Relaxed structures from a DFT study of the aqueous cleavage of the Si-N bond of Si(NHSiH3)3-NH2 (a cluster model of silicon nitride) by water (helped by H3PO4); 3 further explicit waters

They can include metastable forms and fragments. Learned potentials proposed many of the starting structures.

The reactants' complex (25 H, 4 N, 8 O, 1 P and 4 Si atoms, singlet), relaxed in B3LYP-D4 in a continuum of water:
42
pbc="F F F"
Si 0.508 -3.609 0.981
N 0.554 -2.792 -0.554
Si -0.407 -1.463 -1
N -1.213 -0.824 0.342
Si -2.918 -0.701 0.61
N -1.438 -1.845 -2.296
Si -1.864 -3.439 -2.842
N 0.715 -0.145 -1.58
O 1.06 4.22 1.627
O 2.492 2.162 2.537
P 1.971 0.81 1.866
O 2.395 0.743 0.421
O 2.858 -0.289 2.629
O 0.508 0.616 2.16
O -0.497 2.438 -1.574
O 2.012 3.209 -0.848
O -1.101 2.65 1.182
H -0.862 -4.082 1.302
H 0.958 -2.737 2.093
H 1.418 -4.775 0.879
H 1.212 -3.17 -1.237
H -0.618 -0.351 1.043
H -3.587 -1.995 0.325
H -3.567 0.33 -0.242
H -3.129 -0.339 2.032
H -1.893 -1.074 -2.789
H -2.974 -3.293 -3.812
H -0.727 -4.125 -3.508
H -2.301 -4.291 -1.709
H 0.196 0.728 -1.813
H 1.265 -0.411 -2.405
H 0.919 5.024 2.149
H 0.171 3.79 1.509
H 1.975 2.974 2.257
H 1.395 0.139 -0.825
H 2.604 -0.429 3.557
H -0.903 2.968 -2.277
H 0.401 2.832 -1.416
H 1.796 3.764 -0.071
H 2.237 2.338 -0.447
H -0.594 1.883 1.537
H -1.026 2.562 0.207

The products' complex (25 H, 4 N, 8 O, 1 P and 4 Si atoms, singlet), relaxed in B3LYP-D4 in a continuum of water:
42
pbc="F F F"
Si 0.189 3.586 2.482
N -0.188 1.897 2.523
Si 0.094 0.696 1.332
N 1.15 -0.571 1.801
Si 2.831 -0.459 2.187
N -1.388 -0.06 0.84
Si -2.954 0.658 1.102
N 1.358 -2.495 -0.98
O -0.938 -3.023 0.685
O -1.453 -0.506 -1.956
P -0.253 -0.011 -2.898
O 0.998 0.101 -2.045
O -0.687 1.428 -3.426
O -0.2 -0.923 -4.085
O -0.865 3.199 -1.467
O 0.684 -3.447 -3.584
O 0.749 1.595 0.11
H -0.224 4.165 3.785
H -0.533 4.292 1.395
H 1.64 3.842 2.287
H -0.555 1.562 3.415
H 0.732 -1.499 1.878
H 3.203 0.976 2.167
H 3.679 -1.19 1.208
H 3.122 -1.023 3.531
H -1.373 -1.088 0.901
H -3.962 -0.154 0.377
H -2.944 2.037 0.559
H -3.347 0.721 2.534
H 1.344 -1.479 -1.22
H 0.578 -2.712 -0.33
H -1.633 -3.458 0.165
H 2.253 -2.749 -0.552
H -1.366 -0.269 -0.991
H -0.835 -3.578 1.474
H -0.78 2.123 -2.704
H -0.317 2.729 -0.795
H -1.759 3.21 -1.091
H 1.417 -3.638 -4.188
H 0.372 -2.537 -3.833
H 1.221 -3.017 -1.872
H 0.939 1.068 -0.721

An intermediate (25 H, 4 N, 8 O, 1 P and 4 Si atoms, singlet), relaxed in B3LYP-D4 in a continuum of water:
42
pbc="F F F"
Si 0.511 2.661 -1.045
N 1.252 1.289 -0.141
Si 0.121 0.44 1.283
N 0.274 1.83 2.292
Si -0.395 2.318 3.816
N -1.147 0.251 0.111
Si -2.811 0.692 0.101
N -0.958 -0.511 2.667
O -1.133 -0.301 -3.676
O 0.922 -0.807 -2.024
P 1.411 -2.214 -1.749
O 0.915 -3.231 -2.86
O 2.899 -2.368 -1.603
O 0.659 -2.772 -0.439
O -1.617 -2.959 -3.539
O 1.178 -0.842 1.409
O 3.687 -0.779 0.457
H -0.381 3.415 -0.144
H -0.23 2.101 -2.189
H 1.615 3.529 -1.513
H 1.391 0.523 -0.835
H 0.918 2.54 1.945
H 0.098 1.485 4.946
H -1.876 2.207 3.816
H 0.001 3.727 4.044
H -0.801 -0.128 -0.777
H -3.156 1.201 1.452
H -3.1 1.757 -0.896
H -3.695 -0.46 -0.22
H -0.063 -3.162 -3.097
H -0.437 -0.687 3.533
H -1.692 0.379 -3.272
H 2.189 1.524 0.208
H -1.852 -0.087 2.934
H -1.628 -1.968 -3.59
H 0.775 -2.158 0.332
H -0.37 -0.421 -3.051
H 4.305 -1.26 1.029
H -2.22 -3.186 -2.814
H 2.123 -0.745 1.11
H -1.191 -1.437 2.295
H 3.509 -1.387 -0.309

An intermediate (25 H, 4 N, 8 O, 1 P and 4 Si atoms, singlet), relaxed in B3LYP-D4 in a continuum of water:
42
pbc="F F F"
Si -2.5 1.18 -1.156
N -0.837 1.67 -1.117
Si 0.45 1.064 -0.153
N 0.895 1.53 1.441
Si 0.333 0.835 2.929
N 1.689 -0.043 -0.997
Si 3.199 -0.444 -0.081
N 1.591 2.601 -0.855
O -0.409 -1.214 -3.649
O -0.472 -0.304 0.442
P -0.728 -1.838 0.148
O 0.056 -2.623 1.297
O -2.2 -2.122 0.244
O -0.024 -2.197 -1.144
O -3.332 -1.293 2.539
O 1.654 0.605 -3.767
O -1.246 -2.697 3.621
H -3.099 1.065 0.195
H -3.223 2.242 -1.904
H -2.713 -0.101 -1.872
H -0.662 2.502 -1.677
H 1.446 2.377 1.568
H -1.146 0.817 3.05
H 0.868 1.706 4.009
H 0.84 -0.536 3.158
H 1.184 -0.946 -1.188
H 3.998 -1.324 -0.957
H 3.902 0.824 0.192
H 2.786 -1.132 1.153
H 1.187 3.502 -0.577
H 1.655 2.621 -1.878
H -1.557 -3.59 3.835
H -0.35 -1.574 -2.727
H 2.556 2.61 -0.508
H -0.42 -2.663 2.179
H 0.866 0.006 -3.803
H -2.973 -1.542 1.645
H -3.117 -0.352 2.637
H -1.296 -0.827 -3.706
H 1.307 1.489 -3.961
H -2.059 -2.196 3.356
H 1.9 0.312 -1.958

An intermediate (25 H, 4 N, 8 O, 1 P and 4 Si atoms, singlet), relaxed in B3LYP-D4 in a continuum of water:
42
pbc="F F F"
Si -2.228 1.43 -1.417
N -0.54 1.77 -1.291
Si 0.59 1.092 -0.165
N 0.644 1.567 1.5
Si -0.28 0.959 2.828
N 1.831 -0.015 -0.756
Si 3.364 -0.311 0.004
N 1.842 2.635 -0.602
O -0.409 -1.208 -3.549
O -0.614 -0.216 0.225
P -0.881 -1.734 0.102
O -0.015 -2.494 1.175
O -2.339 -2.039 0.211
O -0.204 -2.257 -1.218
O -3.446 -1.647 2.66
O 1.829 0.372 -3.573
O -1.218 -3.025 3.422
H -2.95 1.493 -0.122
H -2.799 2.475 -2.309
H -2.533 0.114 -2.034
H -0.251 2.582 -1.832
H 1.211 2.376 1.742
H -1.75 1.037 2.626
H 0.059 1.816 3.996
H 0.048 -0.44 3.187
H 1.425 -0.911 -1.041
H 4.172 -1.19 -0.876
H 4.076 0.975 0.202
H 3.25 -0.972 1.332
H 1.405 3.542 -0.414
H 2.104 2.634 -1.593
H -1.452 -3.963 3.488
H -0.378 -1.793 -2.114
H 2.721 2.626 -0.077
H -0.48 -2.708 2.054
H 0.357 -0.582 -3.626
H -3.116 -1.716 1.728
H -3.358 -0.708 2.885
H -1.204 -0.667 -3.672
H 1.95 0.35 -2.59
H -2.078 -2.549 3.282
H 1.645 1.301 -3.78

An intermediate (25 H, 4 N, 8 O, 1 P and 4 Si atoms, singlet), relaxed in B3LYP-D4 in a continuum of water:
42
pbc="F F F"
Si 0.51 -2.945 -0.8
N 0.823 -1.208 -0.47
Si -0.485 -0.324 0.71
N 0.27 -1.004 2.181
Si 1.401 -0.32 3.267
N -1.718 -1.604 0.535
Si -3.091 -1.593 -0.493
N -1.661 0.848 1.775
O 3.169 1.165 -0.089
O -1.188 0.492 -0.723
P -0.827 1.149 -2.092
O 0.34 0.415 -2.72
O -0.702 2.645 -1.99
O -2.147 0.91 -2.994
O 2.807 1.42 -2.739
O 0.762 1.105 0.848
O -0.05 3.531 0.4
H -0.597 -3.074 -1.762
H 0.299 -3.685 0.455
H 1.753 -3.45 -1.441
H 0.849 -0.698 -1.379
H -0.034 -1.941 2.437
H 1.579 -1.275 4.397
H 0.962 0.98 3.85
H 2.753 -0.078 2.688
H -1.781 -2.276 1.298
H -3.99 -0.417 -0.323
H -3.895 -2.808 -0.179
H -2.754 -1.664 -1.94
H 1.881 1.054 -2.789
H -2.354 1.335 1.2
H 3.117 1.221 -1.082
H 1.762 -1.111 -0.07
H -2.175 0.273 2.447
H 3.344 0.84 -3.3
H -2.366 -0.03 -3.112
H 3.681 0.365 0.104
H -0.845 3.769 0.901
H 1.7 1.069 0.461
H 0.439 2.057 0.732
H -1.171 1.563 2.321
H -0.368 3.296 -0.52

An intermediate (25 H, 4 N, 8 O, 1 P and 4 Si atoms, singlet), relaxed in B3LYP-D4 in a continuum of water:
42
pbc="F F F"
Si 0.423 -3.14 -0.623
N 0.821 -1.411 -0.372
Si -0.468 -0.363 0.734
N 0.125 -1.055 2.271
Si 1.328 -0.374 3.276
N -1.759 -1.601 0.499
Si -3.062 -1.561 -0.612
N -1.736 0.871 1.649
O 3.261 1.025 -0.063
O -1.151 0.362 -0.865
P -0.728 1.132 -2.114
O 0.569 0.439 -2.687
O -0.583 2.609 -1.989
O -1.864 0.845 -3.201
O 2.755 1.751 -2.579
O 0.756 0.883 0.784
O -0.034 3.553 0.485
H -0.633 -3.271 -1.641
H 0.104 -3.795 0.657
H 1.662 -3.761 -1.162
H 0.93 -0.941 -1.283
H -0.296 -1.915 2.614
H 1.425 -1.223 4.5
H 1.033 1.01 3.743
H 2.697 -0.335 2.688
H -1.907 -2.235 1.281
H -3.936 -0.356 -0.529
H -3.933 -2.736 -0.317
H -2.66 -1.69 -2.041
H 1.438 0.991 -2.683
H -2.304 1.417 0.996
H 3.045 1.523 -1.65
H 1.738 -1.325 0.078
H -2.382 0.332 2.229
H 3.431 1.378 -3.165
H -2.163 -0.083 -3.231
H 3.706 1.668 0.508
H -0.863 3.776 0.932
H 2.326 0.955 0.292
H 0.453 1.815 0.757
H -1.268 1.538 2.269
H -0.297 3.298 -0.435

An intermediate (25 H, 4 N, 8 O, 1 P and 4 Si atoms, singlet), relaxed in B3LYP-D4 in a continuum of water:
42
pbc="F F F"
Si -0.713 -2.681 1.788
N -1.33 -1.037 1.729
Si -1.396 -0.129 0.226
N -0.847 1.54 0.128
Si 0.138 2.15 -1.191
N -1.953 -0.903 -1.216
Si -3.014 -0.395 -2.48
N -3.222 0.508 0.703
O 3.688 -0.057 -2.464
O 2.65 1.359 3.781
P 1.618 0.935 2.798
O 0.471 0.125 3.573
O 0.876 2.243 2.241
O 2.06 0.097 1.608
O 4.174 0.789 0.076
O 0.343 -0.743 -0.093
O 1.301 -1.286 -2.402
H 0.739 -2.717 2.071
H -0.97 -3.421 0.529
H -1.432 -3.354 2.898
H -2.15 -0.941 2.33
H -1.561 2.229 0.376
H 1.567 1.848 -0.969
H -0.06 3.619 -1.223
H -0.263 1.574 -2.499
H -1.396 -1.718 -1.479
H -4.246 -1.225 -2.568
H -2.332 -0.465 -3.797
H -3.424 1.007 -2.211
H -3.882 -0.273 0.789
H -3.241 1.001 1.603
H 4.407 -0.652 -2.725
H 3.904 0.225 -1.536
H -3.625 1.159 0.021
H -0.207 -0.261 2.949
H 0.223 2.021 1.518
H 3.417 0.543 0.669
H 4.955 0.389 0.484
H 0.72 -0.954 -1.02
H 1.076 -0.431 0.546
H 0.752 -0.884 -3.094
H 2.188 -0.835 -2.47

An intermediate (25 H, 4 N, 8 O, 1 P and 4 Si atoms, singlet), relaxed in B3LYP-D4 in a continuum of water:
42
pbc="F F F"
Si 0.299 -2.755 0.666
N -0.31 -1.109 0.747
Si -0.836 -0.287 -0.738
N -0.322 1.396 -0.992
Si 0.618 1.877 -2.393
N -1.996 -1.007 -1.817
Si -1.832 -2.142 -3.109
N -2.398 0.459 0.333
O -1.407 2.06 2.624
O 2.736 2.168 2.998
P 2.224 1.485 1.792
O 1.693 0.033 2.099
O 1.007 2.286 1.172
O 3.319 1.349 0.679
O 3.16 -0.622 -0.926
O 0.582 -0.941 -1.551
O -0.353 0.007 4.232
H -0.369 -3.568 -0.377
H 0.017 -3.366 1.991
H 1.761 -2.791 0.443
H -0.943 -1.008 1.542
H -1.054 2.088 -0.814
H 2.065 1.664 -2.175
H 0.373 3.328 -2.586
H 0.212 1.161 -3.628
H -2.972 -0.771 -1.647
H -3.016 -2.014 -3.996
H -1.744 -3.56 -2.668
H -0.604 -1.859 -3.9
H -2.995 -0.288 0.702
H -2.106 1.03 1.145
H -1.808 2.87 2.971
H -0.566 2.338 2.205
H -3.011 1.057 -0.231
H 0.946 -0.344 1.496
H 0.567 1.899 0.33
H 3.236 0.548 0.032
H 3.437 -1.429 -0.466
H 0.549 -1.107 -2.504
H 2.198 -0.764 -1.15
H -0.812 0.737 3.763
H 0.457 -0.108 3.704
